Relaxed point defects in SrBiS2F (P4/nmm)

Each is one defect in a periodic cell, named by the atoms that it adds and removes. Nearby atoms may have rearranged, and its site needn't be the most stable one. Unless it was free, the lattice is the bulk crystal's, which may come from another functional.

One F vacancy (Bi16F15S32Sr16), relaxed in HSE06+D3(BJ):
79
Lattice="7.9729 7.9729 0 -7.9729 7.9729 0 0 0 13.7561" pbc="T T T"
F 1.195 2.791 0
F -0.997 4.983 0
F 0.998 6.977 0
F 4.982 6.977 0
F -6.777 7.175 0
F -3.189 7.175 0
F 2.99 8.969 0
F -3.189 10.764 0
F 0.998 10.962 0
F 4.982 10.962 0
F -0.997 12.956 0
F -0.98 0.997 0.059
F -1.013 8.969 0.059
Sr 1.036 4.935 1.39
Sr -3.029 5.031 1.39
Sr 1.022 8.969 1.45
Sr 4.958 8.969 1.45
Sr -3.029 12.908 1.39
Sr 1.036 13.004 1.39
Sr 0.865 0.997 1.684
Sr -2.858 8.969 1.684
S -1.07 3.106 2.576
S -0.923 6.86 2.576
S 2.99 6.957 2.618
S 2.99 10.982 2.618
S -0.923 11.079 2.576
S -1.07 14.833 2.576
S -4.983 7.037 2.77
S -4.983 10.902 2.77
S 0.501 0.997 4.781
S -2.495 8.969 4.781
Bi -0.996 3.026 5.056
Bi -0.997 6.94 5.056
Bi 2.99 7.057 5.09
Bi 2.99 10.882 5.09
Bi -0.997 10.999 5.056
Bi -0.996 14.913 5.056
Bi -4.983 7.053 5.264
Bi -4.983 10.886 5.264
S 1.145 8.969 5.45
S 4.834 8.969 5.45
S 1.159 4.632 5.588
S -3.152 5.334 5.588
S -3.152 12.604 5.588
S 1.159 13.307 5.588
S -0.645 2.828 8.168
S -1.348 7.138 8.168
S -1.348 10.801 8.168
S -0.645 15.111 8.168
S 2.99 7.125 8.306
S 2.99 10.814 8.306
Bi -6.899 8.969 8.492
Bi -3.067 8.969 8.492
Bi -2.953 4.983 8.7
Bi 0.96 4.983 8.7
Bi 1.077 8.969 8.667
Bi 4.903 8.969 8.667
Bi -2.953 12.956 8.7
Bi 0.96 12.956 8.7
S 2.99 3.485 8.976
S -4.983 6.481 8.976
S -6.916 8.969 10.986
S -3.05 8.969 10.986
S 0.977 8.969 11.138
S 5.002 8.969 11.138
S -2.874 4.91 11.18
S 0.881 5.056 11.18
S 0.881 12.883 11.18
S -2.874 13.029 11.18
Sr 2.99 3.122 12.073
Sr -4.983 6.844 12.073
Sr 2.99 7.002 12.306
Sr 2.99 10.937 12.306
Sr -0.948 2.95 12.366
Sr -1.045 7.016 12.366
Sr -1.045 10.923 12.366
Sr -0.948 14.989 12.366
F -4.983 4.999 13.697
F 2.99 4.967 13.697

One interstitial H atom (Bi16F16HS32Sr16, charge +1), loosely relaxed in r2SCAN+rVV10:
81
Lattice="8.059 8.059 0 -8.059 8.059 0 0 0 13.9042" pbc="T T T"
F 3.021 5.008 0.014
F -5.04 9.081 0.014
Sr 0.926 0.986 1.326
Sr -2.942 9.042 1.327
Sr -3.028 5.043 1.407
Sr 0.964 5.041 1.375
Sr 1.025 9.059 1.406
Sr 5.023 9.062 1.407
Sr -2.977 13.1 1.373
Sr 1.015 13.102 1.406
S -0.995 3.013 2.604
S 3.033 6.971 2.608
S -0.997 7.054 2.618
S -5.027 7.153 2.622
S -1.007 11.073 2.602
S 3.026 11.091 2.606
S -1.003 15.113 2.621
S -5.034 11.037 2.765
H -5.047 9.676 2.931
Bi -0.939 3.022 5.09
Bi -0.914 7.044 5.104
Bi -4.962 7.054 5.126
Bi 3.095 7.06 5.098
Bi -0.91 11.083 5.089
Bi 3.107 11.085 5.094
Bi -0.909 15.131 5.107
S -3.123 5.048 5.341
S 4.938 9.063 5.344
S 0.913 13.112 5.347
S 0.904 1.015 5.396
S 0.912 5.032 5.372
S 4.918 5.009 5.41
S -3.145 9.103 5.447
S 0.914 9.057 5.35
Bi -4.938 11.104 5.499
S 3.117 7.044 8.446
S -4.94 11.083 8.424
S 3.11 11.083 8.436
S -0.911 3.024 8.461
S -4.941 7.059 8.459
S -0.924 7.061 8.465
S -0.912 11.08 8.457
S -0.926 15.105 8.464
Bi -3.099 5.032 8.732
Bi 0.952 9.078 8.738
Bi 4.955 9.073 8.734
Bi 0.949 13.085 8.735
Bi 0.916 0.996 8.761
Bi 0.918 5.051 8.753
Bi 5.001 5.072 8.762
Bi -3.056 9.034 8.772
S 1.002 1.018 11.245
S -3.043 5.041 11.214
S 1.012 5.025 11.235
S 5.018 5.025 11.245
S 1.013 9.064 11.22
S 5.015 9.064 11.215
S 1.011 13.098 11.217
S -3.034 9.076 11.257
Sr -1.036 3.029 12.41
Sr -0.999 7.042 12.397
Sr 3.021 7.046 12.445
Sr 7.04 7.046 12.396
Sr -5.04 7.058 12.434
Sr -0.984 11.084 12.415
Sr 3.02 11.083 12.443
Sr 3.017 3.018 12.45
F -0.966 9.057 13.838
F 7.008 9.062 13.835
F 0.993 15.103 13.85
F -3.027 3.027 13.876
F 0.991 3.024 13.871
F -1.025 5.04 13.858
F -5.039 5.053 13.881
F -3.008 7.042 13.851
F 1.005 7.042 13.865
F 5.044 7.044 13.866
F 3.022 9.058 13.876
F -3.007 11.079 13.874
F 1.013 11.084 13.878
F -0.992 13.098 13.857

One interstitial H atom (Bi16F16HS32Sr16, charge -1), relaxed in r2SCAN+rVV10:
81
Lattice="8.059 8.059 0 -8.059 8.059 0 0 0 13.9042" pbc="T T T"
Sr 1.007 1.007 1.414
Sr -3.013 5.027 1.434
Sr 0.996 5.045 1.433
Sr 5.046 5.046 1.433
Sr -3.024 9.066 1.415
Sr 1.001 9.066 1.441
Sr 5.041 9.066 1.441
Sr 0.997 13.087 1.433
S -0.999 3.011 2.645
S 3.022 3.072 2.56
S -5.038 7.003 2.556
S -1.012 7.063 2.644
S 3.021 7.052 2.632
S 7.056 7.063 2.645
S -1.016 11.07 2.645
S 3.021 11.078 2.632
H -5.048 9.062 4.445
Bi 3.026 7.027 5.13
Bi -5.035 7.195 5.052
Bi -5.035 10.941 5.053
Bi 3.026 11.107 5.129
Bi -1.039 3.06 5.159
Bi -0.976 7.018 5.156
Bi -0.974 11.115 5.157
Bi -1.038 15.072 5.158
S 1.016 4.903 5.418
S -3.041 5.164 5.422
S 1.117 9.065 5.421
S 4.907 9.064 5.422
S -3.044 12.967 5.417
S 1.013 13.227 5.42
S 0.648 1.007 5.605
S -2.676 9.068 5.599
S -1.029 3.04 8.523
S -0.986 7.033 8.521
S 3.022 7.048 8.486
S 7.03 7.032 8.522
S -5.037 7.088 8.484
S -5.037 11.043 8.483
S -0.985 11.099 8.519
S 3.022 11.084 8.486
Bi -3.029 5.045 8.737
Bi 1.002 5.026 8.739
Bi 1.006 9.065 8.743
Bi 5.027 9.065 8.744
Bi -3.03 13.084 8.738
Bi 1.002 13.104 8.739
Bi 0.998 1.007 8.763
Bi -3.024 9.066 8.762
S -3.031 5.038 11.236
S 1.012 5.034 11.238
S 5.028 5.034 11.237
S 1.013 9.066 11.239
S 5.027 9.066 11.24
S 1.012 13.097 11.237
S 1.002 1.007 11.264
S -3.021 9.066 11.264
Sr -1.011 3.022 12.442
Sr -1.007 7.051 12.443
Sr 7.048 7.051 12.442
Sr -1.008 11.081 12.442
Sr 3.02 3.027 12.455
Sr -5.038 7.046 12.456
Sr 3.02 7.054 12.454
Sr 3.02 11.078 12.455
F 0.998 3.029 13.881
F -1.009 5.036 13.88
F 3.02 5.049 13.883
F -3.015 7.044 13.881
F 1.003 7.056 13.886
F 5.038 7.056 13.886
F -5.039 9.067 13.872
F -1.004 9.066 13.884
F 3.021 9.066 13.896
F 7.046 9.066 13.884
F -3.016 11.088 13.882
F 1.003 11.076 13.886
F 5.038 11.076 13.886
F -1.009 13.095 13.879
F 3.021 13.083 13.883
F 0.998 15.103 13.881
